Relaxed structures: amorphous SiO2/HfO2 with an oxide layer of 75% Ho and 25% Dy

Each slab has the added oxide between SiO2 below and HfO2 above. Learned potentials melted, quenched and relaxed it. DFT then relaxed only its middle, for up to 12 steps.

A slab (Dy2Hf24Ho6O108Si24), relaxed in r2SCAN:
164
Lattice="10.5 0 0 0 10.5 0 0 0 30" pbc="T T F"
O 5.676 0.878 5.498
O 5.989 3.707 5.63
O 4.788 8.552 5.714
O 7.83 5.786 5.905
O 5.156 6.067 6.261
Si 5.198 10.013 6.317
Si 5.959 2.256 6.38
Si 6.423 5.077 6.406
O -0.001 6.681 6.353
O 2.629 6.923 6.392
Si 4.192 7.309 6.62
O 2.158 2.069 6.774
O 1.403 4.589 6.769
Si 8.938 6.659 6.76
O 8.448 8.192 6.753
O 8.978 0.225 6.988
O 7.445 2.252 7.003
O 3.774 10.405 6.986
Si 1.363 6.176 7.093
O 10.113 2.678 7.296
O 6.44 9.789 7.338
O 4.737 2.256 7.48
Si 1.163 3.161 7.456
Si 8.029 9.513 7.546
Si 3.377 1.341 7.57
Si 8.837 1.728 7.601
O 6.666 4.734 8
O 4.245 7.67 8.217
O 8.926 6.031 8.271
O 1.363 6.406 8.721
O 6.693 7.176 8.841
O 1.645 3.34 9.012
Si 7.486 5.762 8.954
O 2.813 1.052 9.067
O 8.643 1.626 9.208
O 8.263 9.516 9.156
Si 5.213 7.354 9.458
Si 2.474 2.383 10.003
O 4.818 5.828 9.967
Si 8.391 0.241 10.157
Si 1.056 6.809 10.222
O 0.114 8.152 10.27
O 3.687 3.348 10.403
O 7.904 5.446 10.468
O 5.16 8.466 10.641
Si 4.681 4.517 10.893
O 0.085 5.658 10.891
O 7.08 0.652 10.988
O 6.07 3.757 11.036
O 2.369 7.043 11.082
O 1.719 1.873 11.322
O 9.371 10.134 11.34
Si 9.102 5.823 11.471
Si 9.982 8.639 11.691
Ho 7.311 2.58 12.01
O 8.905 7.342 12.123
Ho 5.567 10.002 12.197
O 3.255 0.026 12.438
O 4.216 5.01 12.383
O 8.93 4.566 12.514
Dy 2.66 8.359 12.651
Si 2.262 1.303 12.764
O 0.553 8.624 12.865
O 5.903 1.512 13.257
O 0.876 0.745 13.503
O 4.82 8.541 13.579
O 2.828 2.456 13.708
Si 4.913 5.372 13.766
O 6.41 5.941 13.765
O 7.547 9.357 13.887
Si 8.998 4.074 14.064
O 10.185 2.99 14.193
O 7.63 3.234 14.176
O 3.823 6.429 14.493
Si 0.023 1.461 14.646
Ho 7.779 7.291 14.71
O 4.917 4.123 14.849
O 9.232 5.368 14.988
Si 4.535 7.845 15.003
O 9.159 0.677 15.083
Hf 5.955 2.298 15.086
Si 7.869 10.157 15.255
Ho 2.808 3.351 15.657
O 6.525 0.434 15.791
O 3.552 8.825 15.797
O 5.834 7.471 15.897
O 0.975 1.704 15.961
O 4.263 1.774 16.158
O 8.141 9.002 16.367
O 0.206 7.481 16.707
O 6.952 3.149 16.777
O 1.133 4.517 16.766
Dy 5.79 5.296 16.926
Hf 10.017 5.672 16.908
Ho 4.554 10.307 16.878
O 8.029 6.49 17.02
O 3.812 4.656 17.22
O 1.727 10.056 17.85
Hf 0.794 1.264 17.88
Hf 7.591 8.095 18.183
O 9.341 1.473 18.359
O 9.227 4.289 18.405
Hf 0.867 8.293 18.393
O 6.075 9.737 18.41
O 2.172 2.516 18.604
Hf 7.73 2.979 18.576
Ho 2.297 4.919 18.579
O 5.943 6.98 18.649
O 2.679 7.275 18.553
O 9.461 9.156 18.84
O 6.159 4.271 18.895
O 0.338 6.192 18.93
O 7.368 1.419 19.91
O 8.173 6.687 19.893
Hf 9.143 0.228 20.04
O 0.688 0.831 20.124
Hf 5.832 0.093 20.192
O 4.192 1.331 20.212
Hf 9.566 5.282 20.174
Hf 6.266 5.724 20.153
O 4.2 5.776 20.405
Hf 3.146 7.535 20.407
Hf 2.281 1.91 20.503
O 1.268 8.41 20.52
O 1.044 3.83 20.69
O 7.923 4.128 20.699
O 4.43 9.025 20.712
O 7.661 9.476 20.71
O 2.625 0.107 22.32
O 6.124 0.111 22.321
O 9.617 0.112 22.321
O 2.626 5.357 22.319
O 6.123 5.36 22.319
O 9.617 5.361 22.32
O 2.629 2.831 22.511
O 6.129 2.834 22.517
O 9.629 2.835 22.517
O 2.63 8.082 22.512
O 6.13 8.084 22.517
O 9.628 8.086 22.517
Hf 0.879 3.948 22.803
Hf 4.379 3.949 22.804
Hf 7.878 3.951 22.806
Hf 0.88 9.198 22.804
Hf 4.38 9.198 22.805
Hf 7.878 9.201 22.808
Hf 2.629 1.362 23.904
Hf 6.129 1.363 23.907
Hf 9.628 1.365 23.906
Hf 2.63 6.611 23.902
Hf 6.129 6.611 23.905
Hf 9.628 6.614 23.905
O 0.876 0.069 24.273
O 4.38 0.069 24.276
O 7.874 0.072 24.281
O 0.882 2.51 24.33
O 4.377 2.51 24.331
O 7.88 2.513 24.332
O 0.876 5.319 24.272
O 4.379 5.318 24.275
O 7.874 5.321 24.278
O 0.881 7.759 24.329
O 4.378 7.76 24.331
O 7.88 7.763 24.333

A slab (Dy2Hf24Ho6O108Si24), relaxed in r2SCAN:
164
Lattice="10.5 0 0 0 10.5 0 0 0 29" pbc="T T F"
O 1.223 1.496 5.206
O 0.797 4.043 5.199
O 8.543 4.627 5.175
O 10.306 6.548 5.197
O 5.775 4.204 5.436
O 3.434 2.932 5.49
O 0.224 9.252 5.535
Si 10.056 5 5.679
Si 1.808 2.898 5.815
Si 1.114 0.074 5.987
Si 7.151 4.893 5.999
O 6.842 6.506 6.031
O 2.092 7.518 6.027
O 2.669 10.062 6.041
Si 0.482 7.724 6.079
O 4.549 8.046 6.337
Si 4.738 3.371 6.393
Si 3.081 8.616 6.675
Si 5.918 7.465 6.968
O 5.706 2.26 7.164
O 10.038 4.964 7.311
O 0.391 0.531 7.356
O 7.397 4.171 7.446
O 6.677 8.809 7.45
O 8.363 1.619 7.541
O 1.788 3.089 7.453
O 4.088 4.281 7.59
O 0.072 7.45 7.655
Si 7.131 2.637 7.93
Si 9.507 0.617 8.163
O 2.691 8.867 8.24
Si 2.647 4.184 8.325
O 1.87 5.605 8.315
Si 0.286 5.98 8.335
O 5.611 6.534 8.261
O 8.942 9.605 8.268
Si 7.537 9.067 8.796
O 6.862 2.569 9.486
O 7.665 7.611 9.516
O 9.807 0.89 9.702
O 6.801 10.153 9.742
O 10.242 5.932 9.842
Si 6.241 6.837 9.792
Si 2.796 9.198 9.815
O 2.772 3.768 9.887
O 4.128 10.14 9.914
O 10.007 3.334 10.181
O 1.538 9.953 10.477
Si 5.513 9.782 10.623
O 6.232 5.574 10.703
O 3.032 7.897 10.764
Si 9.861 1.888 10.916
Si 10.185 4.75 10.936
O 5.627 8.11 10.852
Dy 6.995 3.646 11.21
Si 2.603 4.196 11.455
O 8.532 1.938 11.813
O 1.04 4.588 11.794
O 3.404 5.577 11.788
O 0.574 1.432 11.895
O 8.876 4.941 11.857
Si 1.339 10.497 12.017
O 5.587 10.366 12.12
Si 2.975 7.076 12.16
O 3.149 3.052 12.388
O 1.456 7.149 12.716
O 2.701 0.06 12.819
O 0.272 9.503 12.836
O 6.147 2.69 12.979
Ho 4.261 1.533 13.196
Ho 5.825 8.45 13.235
O 3.866 7.582 13.462
Si 0.597 8.14 13.642
Ho 7.745 1.555 13.717
Dy 8.608 5.329 13.95
O 6.862 6.704 14.062
O 9.792 7.252 14.119
O 6.863 10.009 14.464
O 8.852 3.257 14.578
O 1.263 8.359 15.13
O 4.407 1.657 15.386
O 8.829 0.589 15.579
O 1.796 2.217 15.847
Ho 3.214 7.19 15.841
Si 7.666 10.009 15.906
Ho 10.177 2.269 15.984
Hf 6.622 6.925 16.012
O 5.223 8.448 16.084
O 5.011 5.718 16.193
O 8.512 5.832 16.172
O 1.274 5.959 16.225
Hf 10.159 7.295 16.22
O 8.129 8.469 16.247
Si 3.286 2.141 16.392
O 6.689 0.047 17.136
O 3.589 3.406 17.436
O 3.321 0.942 17.645
O 0.006 8.642 17.624
O 3.102 8.709 17.581
Hf 4.866 9.918 17.626
O 10.122 3.763 17.666
O 10.35 1.135 17.85
O 6.757 3.68 17.883
O 3.202 6.061 17.989
O 6.752 6.317 18.025
Hf 5.035 4.915 18.143
Hf 1.344 5.072 18.098
O 10.117 6.241 18.124
Ho 1.416 10.17 18.095
Hf 8.432 4.928 18.226
O 5.141 8.69 19.16
O 1.618 3.439 19.297
Hf 3.33 2.264 19.415
Hf 10.234 2.289 19.398
Hf 3.208 7.539 19.404
Hf 6.831 2.246 19.462
Hf 10.212 7.759 19.492
O 8.463 8.717 19.511
O 5.095 0.909 19.612
Hf 6.871 7.642 19.575
O 4.93 3.482 19.675
O 8.539 3.513 19.664
O 1.534 8.72 19.74
O 1.496 6.187 19.846
O 1.576 0.984 19.9
O 8.421 1.063 19.895
O 4.96 6.206 19.876
O 8.423 6.163 19.933
O 3.248 2.089 21.533
O 6.753 2.09 21.533
O 10.242 2.093 21.538
O 3.258 7.344 21.539
O 6.752 7.343 21.542
O 10.252 7.345 21.547
O 3.252 4.816 21.724
O 6.752 4.815 21.733
O 10.249 4.819 21.736
O 3.248 10.064 21.732
O 6.752 10.062 21.735
O 10.247 10.065 21.739
Hf 1.498 0.682 22.022
Hf 5 0.678 22.016
Hf 8.498 0.682 22.023
Hf 1.502 5.935 22.023
Hf 5.002 5.933 22.021
Hf 8.499 5.934 22.029
Hf 3.25 3.347 23.115
Hf 6.749 3.342 23.119
Hf 10.248 3.346 23.123
Hf 3.251 8.595 23.125
Hf 6.75 8.595 23.129
Hf 10.249 8.598 23.132
O 1.498 2.054 23.489
O 5.001 2.05 23.485
O 8.496 2.051 23.496
O 1.503 4.495 23.545
O 4.997 4.492 23.546
O 1.508 7.303 23.497
O 5.001 7.3 23.498
O 8.499 7.302 23.504
O 4.999 9.744 23.549
O 8.497 4.494 23.553
O 1.499 9.746 23.553
O 8.497 9.746 23.557

A slab (Dy2Hf24Ho6O108Si24), relaxed in r2SCAN:
164
Lattice="10.5 0 0 0 10.5 0 0 0 29" pbc="T T F"
O 5.078 5.465 5.233
O 4.267 8.167 5.18
O 4.216 2.88 5.308
O 3.462 0.288 5.423
O 9.48 2.924 5.62
O 1.594 2.156 5.702
O 6.843 3.628 5.672
O 1.657 8.867 5.819
Si 5.261 3.991 5.933
Si 5.203 6.975 5.859
Si 3.259 9.254 5.93
Si 3.172 1.799 5.979
O 6.788 7.422 5.961
O 10.28 0.239 6.055
O 8.656 5.58 6.142
Si 8.335 3.964 6.247
O 9.494 8.159 6.191
Si 0.085 1.847 6.251
Si 0.212 9.227 6.542
Si 8.275 7.118 6.623
O 4.516 6.729 7.299
O 4.916 3.97 7.545
O 3.715 9.208 7.5
O 3.427 1.845 7.59
O 8.313 3.641 7.827
O 0.013 2.103 7.853
O 8.092 7.309 8.243
O 0.502 9.185 8.161
Si 3.869 7.798 8.298
Si 4.4 2.756 8.518
Si 9.313 2.744 8.721
O 2.362 7.375 8.726
O 5.733 1.923 8.914
O 8.367 1.483 9.218
O 5.004 7.796 9.571
Si 8.692 7.329 9.728
O 3.579 3.319 9.788
Si 0.432 9.327 9.76
Si 6.965 1.783 9.915
O 9.867 3.478 10.033
O 9.661 6.084 10.033
O 9.468 8.672 10.146
O 0.4 0.432 10.208
O 1.409 4.879 10.527
O 5.492 5.208 10.575
Si 5.783 6.851 10.556
O 7.211 3.227 10.683
O 7.378 7.105 10.66
Si 10.306 4.836 10.789
Si 2.516 3.788 10.895
O 1.478 8.753 10.912
O 6.44 0.714 11.02
O 1.832 2.413 11.498
Si 6.16 4.071 11.54
Si 0.637 1.244 11.588
O 3.258 4.353 12.218
O 5.456 7.159 12.171
O 9.848 1.804 12.335
O 5.389 2.811 12.343
O 9.942 4.87 12.399
Si 5.956 1.21 12.471
Si 1.563 9.135 12.482
O 1.457 0.261 12.619
O 6.867 4.944 12.742
O 4.502 0.597 12.99
O 3.091 8.747 13.129
Si 6.565 6.494 13.209
O 0.44 8.433 13.348
Ho 3.5 6.158 13.391
O 7.116 0.959 13.503
Dy 3.144 2.53 13.667
Ho 10.114 6.591 13.839
O 7.855 7.207 13.797
Ho 9.321 3.065 13.888
Si 3.914 9.903 14.032
O 1.037 2.914 14.444
O 1.683 6.084 14.371
O 5.508 6.353 14.474
O 3.898 4.399 14.76
O 2.822 0.245 14.859
O 5.153 9.333 14.87
O 7.008 3.108 15.013
Ho 7.28 0.882 15.597
Hf 5.835 4.461 15.628
O 9.916 5.383 15.743
O 9.264 1.849 15.796
Ho 1.687 4.496 15.836
Dy 6.646 7.921 15.796
Ho 1.161 1.214 15.95
O 8.198 9.444 16.039
O 2.952 2.515 16.159
O 7.149 5.769 16.37
O 0.524 3.227 17.4
O 5.413 3.636 17.419
Hf 8.967 5.88 17.416
O 10.3 7.745 17.546
O 5.281 8.078 17.537
O 10.361 0.419 17.667
O 5.01 0.574 17.664
O 2.462 0.468 17.807
O 7.74 0.738 17.857
Hf 9.18 2.249 17.943
Hf 3.808 2.263 17.947
O 2.822 4.572 17.875
O 7.821 7.59 17.865
O 8.235 4.019 17.976
O 2.768 7.326 17.989
Hf 8.952 9.33 17.954
Hf 3.85 9.353 18.172
Si 3.386 5.925 18.615
O 10.454 5.64 18.985
O 4.924 5.881 19.084
Hf 6.516 4.004 19.222
Hf 0.939 7.559 19.214
Hf 1.065 0.467 19.333
Hf 6.31 0.655 19.338
Hf 1.079 3.926 19.261
Hf 6.349 7.593 19.268
O 10.388 2.249 19.609
O 2.471 2.352 19.621
O 5.179 2.371 19.555
O 10.373 9.271 19.586
O 2.388 9.247 19.706
O 7.627 9.343 19.673
O 5.078 9.388 19.691
O 7.68 2.33 19.767
O 7.436 5.824 19.753
O 2.34 5.817 19.872
O 1.218 0.56 21.42
O 6.467 0.557 21.421
O 1.218 4.058 21.422
O 6.465 4.059 21.422
O 1.217 7.559 21.42
O 6.468 7.555 21.42
O 3.745 0.559 21.621
O 8.998 0.556 21.62
O 3.745 4.062 21.621
O 8.995 4.054 21.621
O 3.746 7.56 21.619
O 8.996 7.557 21.618
Hf 2.635 2.31 21.905
Hf 7.884 2.305 21.906
Hf 2.634 5.811 21.906
Hf 7.885 5.806 21.905
Hf 2.635 9.308 21.905
Hf 7.886 9.307 21.905
Hf 5.22 0.558 23.008
Hf 10.473 0.555 23.008
Hf 5.22 4.059 23.009
Hf 10.471 4.054 23.008
Hf 5.223 7.557 23.007
Hf 10.47 7.555 23.007
O 1.269 2.307 23.378
O 4.075 2.311 23.433
O 6.515 2.307 23.377
O 9.328 2.304 23.433
O 1.269 5.809 23.379
O 4.078 5.811 23.432
O 6.519 5.81 23.38
O 9.328 5.805 23.43
O 1.269 9.307 23.378
O 4.077 9.308 23.432
O 6.518 9.31 23.377
O 9.328 9.305 23.432

A slab (Dy2Hf24Ho6O108Si24), relaxed in r2SCAN:
164
Lattice="10.5 0 0 0 10.5 0 0 0 29" pbc="T T F"
O 6.141 0.869 5.074
O 4.824 8.987 5.195
O 6.362 3.542 5.301
O 5.346 5.989 5.253
O 8.602 1.873 5.361
O 3.577 0.885 5.695
Si 7.016 2.098 5.701
Si 4.957 0.007 5.803
O 0.947 1.643 5.835
O 10.083 3.88 5.824
O 1.465 5.712 5.929
O 9.335 6.486 5.885
Si 5.143 7.518 5.862
Si 9.977 2.309 6.17
Si 5.979 4.816 6.231
O 6.708 7.78 6.343
Si 10.425 5.354 6.381
Si 2.174 0.802 6.515
O 1.809 9.721 6.487
O 3.753 7.246 6.726
Si 7.979 6.825 6.761
O 7.331 5.355 6.95
Si 2.366 6.455 7.08
O 6.782 2.084 7.314
O 5.356 10.391 7.4
O 5.014 4.557 7.511
O 1.222 7.476 7.625
O 9.706 1.882 7.717
Si 1.21 9.049 7.835
O 10.347 5.186 7.996
O 2.41 1.189 8.111
O 8.545 7.534 8.081
O 10.334 9.829 8.11
Si 6.513 0.741 8.171
O 2.702 5.34 8.207
O 7.905 10.429 8.19
Si 9.359 0.531 8.551
Si 4.13 4.897 8.828
O 2.15 9.352 9.125
Si 2.449 0.39 9.527
Si 0.005 5.318 9.604
O 6.124 1.033 9.707
O 4.819 6.085 9.653
Si 8.36 7.265 9.658
O 3.666 3.777 9.927
O 1.147 6.402 10.002
O 9.293 0.866 10.146
O 9.073 5.859 10.11
O 6.879 7.247 10.109
O 9.395 8.426 10.258
O 3.733 0.606 10.416
O 0.343 4.008 10.546
O 5.474 9.097 10.519
O 1.298 0.872 10.557
Si 5.265 7.422 10.662
Si 5.256 0.145 10.785
O 3.507 7.763 10.81
Si 2.224 6.915 11.084
Si 10.394 0.816 11.306
Si 3.438 4.12 11.492
Si 10.066 8.37 11.69
O 2.682 5.534 11.893
O 1.157 7.883 11.974
Si 0.641 3.501 12.068
O 2.281 3.101 12.171
O 5.506 6.886 12.184
O 10.279 9.936 12.244
O 5.407 0.642 12.315
O 10.339 2.09 12.314
O 4.797 3.844 12.304
O 9.188 7.432 12.611
O 0.253 4.545 13.273
Ho 4.367 2.013 13.476
Ho 5.526 5.629 13.731
O 7.567 4.661 13.822
Hf 9.049 6.063 14.026
O 3.14 7.2 14.033
Dy 1.481 8.754 14.092
O 3.806 4.334 14.539
Ho 1.89 5.377 14.637
O 0.242 7.081 14.815
O 7.951 7.28 14.992
O 3.004 1.741 15.293
O 5.686 2.076 15.409
Dy 7.563 3.357 15.51
Si 3.672 7.672 15.513
O 3.284 9.248 15.577
O 0.526 9.852 15.677
O 5.167 7.114 15.771
Ho 9.205 8.608 16.027
Hf 4.014 3.307 16.219
O 5.939 4.596 16.155
O 9.072 4.917 16.237
O 2.543 6.827 16.351
O 8.104 10.477 16.393
O 2.161 4.275 16.61
Ho 2.183 0.323 16.776
Ho 6.031 0.63 17.266
Hf 5.848 6.067 17.471
O 7.712 2.237 17.679
O 7.665 7.268 17.702
O 0.439 1.531 17.838
O 4.01 1.77 17.767
Hf 9.095 0.602 18.013
Hf 2.464 5.683 18.042
Hf 9.108 5.689 18.021
O 4.358 4.433 18.129
O 0.48 6.558 18.063
O 4.148 6.87 18.215
O 4.963 9.572 18.226
O 9.73 9.185 18.315
O 7.188 4.927 18.683
O 2.145 9.304 18.737
O 7.443 10.3 19.004
O 9.594 4.131 19.16
Hf 0.63 2.766 19.426
Hf 3.9 2.903 19.415
O 2.093 4.134 19.356
Hf 0.639 8.116 19.379
Hf 3.958 8.441 19.384
Hf 7.591 8.388 19.435
Hf 7.655 3.163 19.457
O 9.264 1.73 19.918
O 5.83 2.256 19.868
O 2.294 7.001 19.947
O 9.233 7.168 19.94
O 5.889 7.446 19.928
O 2.325 1.703 19.992
O 0.567 3.076 21.579
O 4.06 3.078 21.577
O 7.568 3.075 21.576
O 0.565 8.325 21.574
O 4.06 8.327 21.574
O 7.568 8.325 21.572
O 0.569 0.549 21.769
O 4.068 0.552 21.768
O 7.569 0.55 21.77
O 0.571 5.797 21.77
O 4.068 5.801 21.769
O 7.57 5.799 21.764
Hf 2.318 1.67 22.062
Hf 5.819 1.667 22.06
Hf 9.32 1.667 22.061
Hf 2.318 6.918 22.06
Hf 5.82 6.917 22.055
Hf 9.321 6.916 22.057
Hf 0.569 4.332 23.163
Hf 4.068 4.335 23.16
Hf 7.57 4.333 23.157
Hf 0.568 9.58 23.159
Hf 4.068 9.584 23.158
Hf 7.569 9.58 23.157
O 2.317 3.042 23.534
O 5.818 3.043 23.528
O 9.319 3.04 23.532
O 2.316 8.292 23.53
O 5.819 8.291 23.523
O 9.318 8.289 23.526
O 2.32 0.233 23.588
O 5.819 0.231 23.587
O 9.319 0.23 23.588
O 2.321 5.484 23.59
O 5.822 5.483 23.584
O 9.318 5.482 23.586

A slab (Dy2Hf24Ho6O108Si24), relaxed in r2SCAN:
164
Lattice="10.5 0 0 0 10.5 0 0 0 29" pbc="T T F"
O 1.266 4.502 5.244
O 9.204 5.132 5.421
O 0.423 7.21 5.352
O 2.024 1.841 5.569
O 6.231 4.824 5.609
O 1.295 9.807 5.637
O 7.524 7.031 5.677
Si 0.225 5.643 5.808
O 9.134 9.117 5.792
O 6.347 9.361 5.758
O 3.734 3.728 5.953
Si 7.704 5.474 6.015
Si 2.143 3.384 6.073
Si 0.193 8.676 6.077
Si 7.675 8.526 6.239
O 3.873 10.435 6.161
Si 2.305 0.413 6.303
Si 4.957 4.532 6.637
Si 5.14 9.681 6.834
O 4.251 5.845 7.275
O 0.579 5.734 7.402
O 1.551 3.405 7.614
O 7.866 5.01 7.564
O 4.654 8.32 7.573
O 0.396 8.59 7.669
O 2.048 0.667 7.886
O 5.615 3.677 7.854
O 7.579 8.41 7.864
O 5.914 10.472 8.035
O 7.849 2.363 8.303
Si 7.139 3.821 8.383
Si 4.088 7.032 8.363
Si 1.022 4.642 8.526
O 2.556 7.418 8.713
Si 7.001 9.549 8.859
O 8.428 10.362 8.864
Si 1.189 8.236 9.017
Si 8.765 1.37 9.223
O 10.392 1.518 9.156
Si 1.307 0.724 9.3
O 2.457 4.861 9.371
O 4.884 6.752 9.728
O 10.476 4.691 9.755
O 1.152 9.68 9.822
O 7.255 4.252 9.934
O 0.314 7.302 10.018
O 6.219 9.364 10.224
O 2.393 1.398 10.316
O 8.323 1.387 10.771
O 4.549 3.776 10.801
Si 3.103 4.525 10.8
Si 10.435 5.965 10.896
Ho 4.504 0.053 11.143
O 8.822 6.018 11.209
Si 4.326 7.26 11.186
O 3.568 8.657 11.16
Si 7.869 4.757 11.34
O 3.392 5.951 11.619
O 2.164 3.562 11.741
Si 2.047 1.887 11.924
Si 7.867 2.099 12.145
O 6.232 2.333 12.094
O 8.61 3.538 12.131
O 8.069 8.645 12.093
Si 5.384 3.745 12.221
O 0.775 5.845 12.225
O 0.641 1.224 12.258
O 6.542 4.953 12.287
O 5.547 7.335 12.28
Ho 9.721 9.984 12.291
O 3.334 1.313 12.71
Si 6.609 8.572 12.685
O 5.741 9.962 12.741
O 8.374 1.055 13.229
O 4.5 4.181 13.465
Ho 2.362 5.091 13.723
O 6.671 8.215 14.315
O 9.82 9.472 14.281
O 1.524 3.482 14.54
Ho 5.805 6.068 14.475
Dy 5.911 0.029 14.855
O 6.486 2.196 14.946
Ho 9.377 1.055 15.211
O 3.836 5.997 15.343
Ho 2.613 1.899 15.398
O 7.647 6.033 15.576
Dy 8.679 8.189 15.586
O 4.074 0.244 15.803
O 0.829 0.716 15.839
O 7.766 10.24 15.896
Si 5.809 2.71 16.288
O 4.324 3.326 16.293
O 6.653 3.717 17.244
Hf 3.793 5.504 17.346
O 9.522 6.76 17.316
O 5.893 1.407 17.372
O 2.104 6.685 17.391
O 9.255 1.401 17.453
Hf 7.736 5.492 17.543
O 5.752 6.282 17.455
O 9.432 9.349 17.521
O 2.495 1.451 17.591
O 2.167 4.164 17.566
O 9.436 4.193 17.57
O 5.881 9.313 17.637
O 2.358 9.444 17.666
Hf 0.71 0.243 17.821
Hf 4.1 0.094 17.887
Hf 7.643 0.106 17.962
Hf 0.567 5.436 17.987
O 7.637 6.92 19.038
Hf 5.755 7.819 19.017
Hf 2.469 2.827 19.078
Hf 5.922 2.843 19.142
Hf 9.332 2.802 19.054
O 3.973 6.822 19.054
Hf 2.309 8.006 19.064
Hf 9.402 8.036 19.093
O 0.617 1.703 19.213
O 4.247 1.588 19.326
O 7.586 1.622 19.34
O 4.219 4.142 19.324
O 0.569 6.847 19.433
O 7.605 4.193 19.527
O 4.125 9.297 19.545
O 0.581 9.41 19.528
O 0.606 4.161 19.579
O 7.731 9.39 19.556
O 2.384 2.993 21.19
O 5.888 2.985 21.193
O 9.384 2.988 21.19
O 2.379 8.239 21.189
O 5.886 8.236 21.195
O 9.376 8.239 21.193
O 2.385 0.263 21.391
O 5.885 0.26 21.398
O 9.382 0.264 21.393
O 2.382 5.516 21.375
O 5.881 5.51 21.383
O 9.38 5.513 21.379
Hf 0.631 4.398 21.668
Hf 4.13 4.396 21.673
Hf 7.631 4.394 21.673
Hf 0.631 9.649 21.679
Hf 4.132 9.649 21.685
Hf 7.633 9.646 21.686
Hf 2.385 1.735 22.775
Hf 5.886 1.731 22.78
Hf 9.386 1.734 22.777
Hf 2.381 6.979 22.769
Hf 5.882 6.977 22.773
Hf 9.38 6.978 22.772
O 0.633 3.024 23.141
O 4.132 3.023 23.145
O 7.636 3.022 23.148
O 0.627 8.268 23.144
O 4.127 8.267 23.147
O 0.635 0.583 23.206
O 4.134 0.583 23.212
O 7.636 0.581 23.214
O 0.632 5.828 23.195
O 4.129 5.827 23.199
O 7.631 5.825 23.2
O 7.63 8.266 23.153

A slab (Dy2Hf24Ho6O108Si24), relaxed in r2SCAN:
164
Lattice="10.5 0 0 0 10.5 0 0 0 29" pbc="T T F"
O 4.432 2.27 5.247
O 1.666 3.479 5.364
O 6.175 0.134 5.532
O 9.395 3.806 5.591
O 7.003 2.709 5.665
O 8.606 9.774 5.916
Si 5.783 1.675 5.974
Si 3.135 2.977 5.98
O 7.207 5.324 6.207
O 6.801 7.912 6.189
O 0.163 8.031 6.239
Si 0.353 3.848 6.315
Si 7.929 3.869 6.317
Si 7.053 9.508 6.358
O 0.58 0.2 6.472
O 3.737 4.37 6.545
O 2.503 6.864 6.691
Si 10.016 9.482 6.655
O 0.433 5.36 6.932
O 2.725 1.775 6.985
Si 6.63 6.561 7.094
Si 0.928 6.899 7.145
Si 3.577 5.791 7.291
O 5.041 6.431 7.382
Si 1.262 1.297 7.475
O 0.365 2.667 7.462
O 5.627 1.62 7.608
O 8.175 3.65 7.904
O 6.676 9.743 7.931
O 9.646 9.429 8.223
O 7.392 6.573 8.538
Si 6.426 0.661 8.666
O 2.892 5.455 8.722
O 0.65 7.372 8.7
O 1.536 0.612 8.903
O 7.923 1.244 8.929
Si 8.159 2.832 9.335
Si 10.099 8.55 9.462
O 5.522 0.319 9.914
O 9.204 5.487 9.862
Si 2.096 6.088 9.948
O 9.694 2.999 9.976
Si 8.032 6.561 10.003
O 8.849 7.945 10.221
O 7.05 3.317 10.377
Si 1.613 10.474 10.38
O 0.434 9.351 10.534
O 2.919 9.552 10.541
O 1.086 5.043 10.566
Si 10.035 4.401 10.694
O 2.996 7.07 10.792
O 7.066 6.37 11.271
Si 5.694 0.138 11.51
O 1.569 1.027 11.548
Si 3.472 8.5 11.631
O 4.962 9.174 11.873
O 7.285 10.483 11.884
O 5.093 1.417 12.211
O 9.554 4.395 12.204
Ho 6.085 3.31 12.398
O 9.756 0.822 12.55
Si 7.091 6.603 12.918
Si 8.213 0.723 12.995
Si 0.816 1.072 13.018
O 3.081 8.136 13.135
O 7.686 2.241 13.293
O 6.77 8.085 13.386
O 6.163 5.427 13.522
O 8.655 6.475 13.498
O 1.187 2.508 13.59
Si 9.667 5.17 13.637
O 0.69 5.62 13.842
O 1.255 10.378 14.028
O 4.786 3.3 14.247
O 8.165 0.041 14.478
Dy 4.934 8.901 14.514
O 9.298 4.216 14.844
Ho 1.727 7.27 14.813
O 4.465 0.47 14.938
Ho 8.328 8.452 15.124
Dy 1.364 3.811 15.238
Si 4.734 2.046 15.275
O 2.988 5.545 15.287
Ho 8.433 2.291 15.443
Ho 4.984 5.212 15.616
O 10.297 7.838 15.748
O 3.199 8.547 15.835
Ho 2.2 0.194 15.895
O 6.364 7.741 15.862
O 3.235 2.337 16.016
O 6.232 2.268 15.989
O 10.479 2.152 16.072
O 8.358 9.051 17.386
O 8.386 3.711 17.587
O 1.442 3.852 17.612
O 4.9 3.926 17.567
O 4.835 6.513 17.6
O 1.462 6.65 17.629
O 1.448 9.224 17.564
O 8.348 1.293 17.655
O 8.418 6.565 17.715
O 1.581 1.286 17.831
Hf 10.172 7.843 17.832
O 4.932 9.073 17.763
O 4.846 1.363 17.938
Hf 6.638 7.861 17.932
Hf 3.184 7.956 17.942
Hf 10.209 2.58 18.034
Hf 6.607 2.578 18.085
Hf 3.186 2.637 18.155
Hf 8.42 5.189 19.176
Hf 1.413 5.296 19.186
Hf 4.897 5.268 19.232
Hf 8.409 10.426 19.16
O 10.117 9.299 19.312
Hf 1.398 10.417 19.292
Hf 4.929 10.415 19.3
O 6.638 4.093 19.441
O 10.176 4.118 19.404
O 6.743 9.313 19.429
O 3.164 4.127 19.508
O 3.132 9.316 19.476
O 3.174 6.644 19.641
O 6.596 6.607 19.628
O 10.211 6.615 19.612
O 6.704 1.329 19.703
O 10.162 1.318 19.656
O 3.142 1.348 19.773
O 1.414 0.2 21.354
O 4.915 0.204 21.354
O 8.422 0.2 21.355
O 1.413 5.45 21.355
O 4.912 5.453 21.353
O 8.422 5.452 21.355
O 4.91 2.731 21.547
O 1.414 2.728 21.55
O 8.411 2.729 21.552
O 1.41 7.978 21.554
O 4.91 7.98 21.55
O 8.408 7.978 21.553
Hf 3.161 1.617 21.837
Hf 6.66 1.619 21.839
Hf 10.162 1.615 21.838
Hf 3.159 6.868 21.839
Hf 6.658 6.867 21.841
Hf 10.159 6.865 21.841
Hf 1.413 4.202 22.939
Hf 4.911 4.203 22.938
Hf 8.414 4.202 22.939
Hf 1.411 9.453 22.94
Hf 4.911 9.453 22.939
Hf 8.411 9.452 22.939
O 3.161 0.248 23.31
O 6.663 0.247 23.309
O 10.163 0.245 23.312
O 3.161 5.498 23.312
O 6.662 5.496 23.309
O 10.164 5.496 23.314
O 3.163 3.056 23.364
O 6.659 3.057 23.363
O 10.163 3.056 23.362
O 3.161 8.307 23.365
O 6.657 8.306 23.367
O 10.158 8.305 23.364
